Relaxed structures: P42/mnm TaO2(100) on Fm-3m K2Te(111)

2 cells of TaO2(100) on 1 of K2Te(111), with [01-1] along [10-1]; the film is strained by +0.8% and +0.6% in the plane and −1.0% along its normal. The learned potential PET-MAD placed the film on the substrate, for up to three pairs of terminations. DFT then relaxed up to 6 Å on each side of the interface, with the rest of the substrate held and the rest of the film rigid, and the same atoms of each slab alone.

The interface (8 K, 20 O, 10 Ta and 4 Te atoms), relaxed in r2SCAN+rVV10:
42
Lattice="5.7496 0 0 -2.8748 4.9793 0 0 0 43.2" pbc="T T F"
K -0.001 3.322 7.105
Te 0 0.001 8.21
K 2.883 1.669 9.423
K 0 0 11.757
Te 2.875 1.66 12.931
K 0 3.32 14.104
K 2.875 1.66 16.452
Te 0 3.32 17.625
K 0 0 18.799
K 0.032 3.29 21.277
Te 2.884 4.92 22.167
K 3.008 1.695 22.667
O -0.48 3.587 23.945
O 1.36 1.705 24.518
Ta -1.592 4.79 25.034
Ta -0.146 2.436 25.502
O 5.275 0.472 25.898
O 3.669 3.131 25.997
O 2.442 0.522 26.521
O 1.008 3.139 26.781
Ta 4.156 0.069 27.592
Ta 2.817 2.293 27.598
O 3.03 4.239 28.567
O 4.487 1.788 28.677
O 1.572 1.788 29.049
O 0.198 4.249 29.072
Ta -0.086 2.453 30.046
Ta -1.523 4.942 30.046
O -0.286 0.674 31.12
O -1.724 3.164 31.12
O 2.548 0.653 31.497
O 1.111 3.143 31.497
Ta 2.807 2.466 32.492
Ta 1.369 4.955 32.492
O 4.493 1.779 33.568
O 3.056 4.269 33.568
O 1.731 1.839 34.112
O 0.294 4.329 34.112
Ta -0.059 2.47 34.873
Ta -1.496 4.96 34.873
O 0.329 1.033 36.118
O -1.108 3.522 36.118

The strained slab of P42/mnm TaO2(100) alone (20 O and 10 Ta atoms), relaxed in r2SCAN+rVV10:
30
Lattice="5.7496 0 0 -2.8748 4.9793 0 0 0 25.6" pbc="T T F"
O 0.867 1.449 6.908
O -0.492 3.7 6.882
Ta -1.54 4.895 7.872
Ta -0.315 2.29 8.31
O 5.279 0.32 8.673
O 3.673 3.168 8.736
O 2.476 0.581 9.212
O 0.963 3.014 9.432
Ta 4.164 0.043 10.366
Ta 2.856 2.295 10.376
O 3.003 4.21 11.344
O 4.465 1.715 11.528
O 1.584 1.714 11.777
O 0.118 4.216 11.753
Ta -0.08 2.426 12.834
Ta -1.517 4.916 12.834
O -0.28 0.648 13.908
O -1.717 3.138 13.908
O 2.554 0.627 14.286
O 1.117 3.116 14.286
Ta 2.813 2.439 15.28
Ta 1.376 4.929 15.28
O 4.5 1.753 16.356
O 3.062 4.242 16.356
O 1.738 1.813 16.9
O 0.3 4.303 16.9
Ta -0.052 2.444 17.661
Ta -1.49 4.934 17.661
O 0.335 1.006 18.906
O -1.102 3.496 18.906
